Relaxed point defects in TaOI2 (C2/m)

Each is one defect in a periodic cell, named by the atoms that it adds and removes. Nearby atoms may have rearranged, and its site needn't be the most stable one. Unless it was free, the lattice is the bulk crystal's, which may come from another functional.

One I vacancy (I23O12Ta12, charge +4, atomic moments summing to 0.7 μB), relaxed in r2SCAN+rVV10:
47
Lattice="5.742 -5.7964 7.2076 5.742 5.7964 7.2076 -9.7021 -5.7964 7.1795" pbc="T T T"
Ta -1.358 -3.814 5.101
O -1.374 -1.794 5.172
I -3.761 -3.88 6.669
I 3.917 -1.89 6.712
I 3.948 1.918 6.748
I -7.789 -5.804 7.702
I -0.134 -3.871 7.679
I -0.044 -0.014 7.698
Ta 5.098 -5.793 8.669
O -2.527 -1.909 9.109
O -2.514 -5.801 9.178
O 5.242 -3.982 9.193
Ta 5.243 -1.917 9.174
Ta -2.55 -3.866 9.303
Ta -2.546 0.003 9.285
O 5.258 -0.015 9.313
Ta 5.217 1.971 9.31
O 5.253 4.003 9.26
I -5.183 -7.717 10.173
I 2.658 -5.788 10.222
I -5.164 -3.863 10.18
I 2.652 -1.973 10.209
I 2.617 1.966 10.203
I -0.75 -7.762 11.395
I -0.764 -3.842 11.39
I 6.94 -2.133 11.407
I -0.796 -0.001 11.387
I 7.001 2.048 11.422
Ta -3.367 -7.723 12.238
Ta -3.371 -3.868 12.268
Ta -3.378 0.001 12.284
O 4.411 -0.015 12.327
O -3.41 -5.801 12.391
O 4.333 -3.985 12.431
O -3.459 -1.909 12.444
Ta 4.336 -1.911 12.444
O -3.466 -9.671 12.45
Ta 3.938 -5.787 12.816
I 9.385 0.008 13.699
I 1.934 -1.899 13.893
I 1.564 -5.789 13.97
I -2.098 -7.74 14.872
I -2.123 -3.861 14.884
I 5.624 -1.936 14.916
O 3.218 -3.874 16.307
Ta 3.184 -1.923 16.542
I 0.602 -5.785 17.403

One interstitial O atom (I24O13Ta12, charge +2), relaxed in r2SCAN+rVV10:
49
Lattice="5.742 -5.7964 7.2076 5.742 5.7964 7.2076 -9.7021 -5.7964 7.1795" pbc="T T T"
I 1.193 -0.037 4.201
Ta -1.397 -3.894 4.939
O -1.376 -1.976 5.097
I -3.615 -3.885 6.72
I 3.887 -1.965 6.705
I 3.57 1.915 6.727
I 0.534 -3.895 6.911
I -7.908 -5.817 7.702
I -0.19 -0.106 7.712
O -0.635 -3.891 8.512
O 5.123 -0.014 9.13
O 5.125 3.824 9.131
O 5.131 -3.891 9.204
Ta 5.083 1.906 9.225
O -2.615 -5.796 9.336
Ta 5.122 -5.813 9.332
Ta -2.292 -3.89 9.278
O -2.618 -1.988 9.337
Ta 5.122 -1.967 9.33
Ta -2.563 -0.034 9.357
I -5.19 -7.73 10.194
I 2.486 -5.805 10.195
I 2.487 -1.966 10.188
I 2.455 1.913 10.168
I -5.081 -3.89 10.274
I 7.047 1.896 11.168
I 6.932 -1.966 11.41
I -0.786 -7.743 11.473
I -0.783 -0.053 11.467
I -0.938 -3.902 11.656
Ta -3.421 -7.759 12.311
Ta 4.303 -5.821 12.282
Ta 4.298 -1.967 12.278
Ta -3.417 -0.025 12.31
O 4.365 -0.013 12.304
O -3.416 -9.689 12.357
O 4.344 -3.892 12.398
O -3.497 -5.78 12.499
O -3.493 -2.006 12.495
Ta -3.688 -3.892 12.739
I 1.943 -5.843 13.928
I 1.941 -1.93 13.933
I 9.633 -0.012 13.913
I -2.165 -7.777 14.906
I 5.553 -1.888 14.913
I -2.11 -3.898 14.971
O 3.144 -3.891 16.498
Ta 3.184 -1.951 16.566
I 0.547 -5.845 17.407

I in place of one Ta atom (I25O12Ta11, charge +4, atomic moments summing to 1.4 μB), loosely relaxed in r2SCAN+rVV10:
48
Lattice="5.742 -5.7964 7.2076 5.742 5.7964 7.2076 -9.7021 -5.7964 7.1795" pbc="T T T"
I -0.584 0 2.136
I 1.415 0.008 4.592
O -1.386 -1.925 4.978
Ta -1.422 -3.861 5.074
I -3.771 -3.842 6.689
I 3.657 -1.978 6.664
I 3.658 1.993 6.669
I -7.537 -5.806 7.496
I -0.24 -0.004 7.635
I -0.185 -3.86 7.661
Ta 5.304 -1.933 8.889
O 5.283 0.001 8.912
Ta 5.308 1.933 8.899
O 5.216 -3.754 9.135
O 5.234 3.756 9.141
O -2.538 -5.793 9.234
O -2.542 -1.94 9.247
Ta -2.537 -3.856 9.3
Ta -2.537 0.006 9.296
I 2.641 -1.89 10.149
I 2.645 1.918 10.152
I -5.081 -7.699 10.295
I -5.077 -3.883 10.294
I 2.09 -5.779 10.402
I 6.867 -1.896 11.335
I -0.742 -0.006 11.334
I 6.874 1.887 11.335
I -0.909 -7.725 11.458
I -0.911 -3.884 11.461
Ta 4.315 -5.793 12.185
O 4.347 -3.863 12.19
Ta 4.313 -1.928 12.282
O 4.334 0.004 12.276
O -3.434 -9.638 12.482
O -3.434 -1.957 12.482
Ta -3.414 -0.001 12.49
O -3.484 -5.796 12.625
Ta -3.53 -7.737 12.776
Ta -3.531 -3.855 12.786
I 9.497 0.003 13.625
I 2 -5.788 13.913
I 1.965 -1.932 13.9
I 5.554 -1.95 14.87
I -1.856 -7.768 14.952
I -1.852 -3.85 14.954
O 3.198 -3.85 16.455
Ta 3.201 -1.929 16.509
I 0.623 -5.791 17.364

I in place of one Ta atom (I25O12Ta11, charge +5, atomic moments summing to 0.7 μB), loosely relaxed in r2SCAN+rVV10:
48
Lattice="5.742 -5.7964 7.2076 5.742 5.7964 7.2076 -9.7021 -5.7964 7.1795" pbc="T T T"
I -0.592 0.002 2.178
I 1.401 0 4.507
Ta -1.422 -3.865 5.027
O -1.385 -1.921 4.964
I -3.761 -3.844 6.683
I 3.647 -1.97 6.679
I 3.651 1.982 6.686
I -7.484 -5.81 7.494
I -0.2 -3.861 7.643
I -0.253 -0.004 7.564
Ta 5.297 -1.929 8.903
O 5.275 0.002 8.927
Ta 5.299 1.932 8.916
O 5.213 -3.758 9.146
O 5.224 3.763 9.149
Ta -2.509 0.005 9.183
O -2.543 -5.794 9.262
Ta -2.523 -3.858 9.277
O -2.544 -1.932 9.254
I 2.623 -1.887 10.133
I 2.627 1.903 10.129
I -5.055 -7.704 10.308
I -5.047 -3.88 10.312
I 2.11 -5.781 10.352
I 6.879 -1.884 11.324
I -0.797 -0.007 11.28
I 6.886 1.889 11.33
I -0.927 -7.726 11.469
I -0.929 -3.881 11.469
Ta 4.304 -5.794 12.135
O 4.352 -3.866 12.176
Ta 4.316 -1.926 12.239
O 4.338 0.004 12.261
O -3.443 -9.652 12.549
O -3.442 -1.943 12.551
O -3.489 -5.795 12.667
Ta -3.453 0 12.656
Ta -3.541 -7.733 12.828
Ta -3.54 -3.859 12.839
I 9.505 -0.002 13.639
I 2.016 -5.79 13.868
I 1.979 -1.929 13.892
I 5.534 -1.944 14.852
I -1.849 -7.755 14.975
I -1.844 -3.851 14.981
O 3.195 -3.859 16.462
Ta 3.212 -1.928 16.489
I 0.699 -5.792 17.367
